Relaxed surfaces of InSTe (P21/c)

Miller indices refer to the conventional cell with roughly a = 7.8 Å, b = 5.9 Å, c = 19.2 Å, beta = 101.7°. A slab's termination, or an adsorbate's site, needn't be the most stable one. Unless it was free, the lattice is the bulk crystal's, which may come from another functional.

A (001) slab (8 In, 8 S and 8 Te atoms), relaxed in r2SCAN+rVV10:
24
Lattice="5.6843 0 0 0 7.6425 0 0 0 30.6888" pbc="T T F"
Te 4.609 0.443 7.218
Te 4.171 5.367 7.589
In 0.087 1.032 9.608
S 1.583 3.043 9.659
In 5.677 4.98 9.834
S 1.666 6.795 10.059
S 4.495 1.079 11.76
In 2.828 2.911 11.882
S 4.435 4.842 12.061
In 2.921 6.838 12.219
Te 1.271 2.591 14.078
Te 1.791 7.507 14.635
Te 3.893 5.375 16.054
Te 4.413 2.649 16.611
In 2.763 6.044 18.469
S 1.249 0.398 18.628
In 2.856 2.329 18.807
S 1.189 4.161 18.929
S 4.018 6.088 20.63
In 0.007 0.26 20.855
S 4.102 2.196 21.03
In 5.598 4.208 21.08
Te 1.513 7.515 23.1
Te 1.076 4.797 23.47

A (001) slab (16 In, 16 S and 16 Te atoms), relaxed in r2SCAN+rVV10 with the first 26 atoms held:
48
Lattice="5.6843 0 0 0 7.6425 0 0 0 48.452" pbc="T T F"
Te 1.796 7.5 14.637
Te 3.888 5.383 16.052
Te 4.424 2.658 16.606
In 2.75 6.049 18.463
S 1.237 0.408 18.555
In 2.841 2.337 18.785
S 1.181 4.169 18.959
S 4.023 6.093 20.612
In 5.683 0.283 20.786
S 4.079 2.211 21.016
In 5.592 4.213 21.107
Te 1.582 7.605 22.964
Te 1.046 4.88 23.519
Te 4.638 2.763 24.933
Te 4.103 0.038 25.488
In 0.092 3.429 27.345
S 1.605 5.431 27.436
In 0.002 7.36 27.666
S 1.661 1.549 27.84
S 4.504 3.474 29.493
In 2.844 5.305 29.667
S 4.447 7.234 29.897
In 2.934 1.593 29.989
Te 1.261 4.985 31.846
Te 1.796 2.26 32.4
Te 3.888 0.143 33.815
Te 4.609 0.443 7.218
Te 4.171 5.367 7.589
In 0.087 1.032 9.608
S 1.583 3.043 9.659
In 5.677 4.98 9.834
S 1.666 6.795 10.059
S 4.495 1.079 11.76
In 2.828 2.911 11.882
S 4.435 4.842 12.061
In 2.921 6.838 12.219
Te 1.271 2.591 14.078
Te 4.413 5.052 34.374
In 2.763 0.804 36.233
S 1.249 2.801 36.391
In 2.856 4.731 36.57
S 1.189 6.564 36.692
S 4.018 0.848 38.393
In 0.007 2.663 38.618
S 4.102 4.599 38.793
In 5.598 6.611 38.844
Te 1.513 2.275 40.863
Te 1.076 7.2 41.234
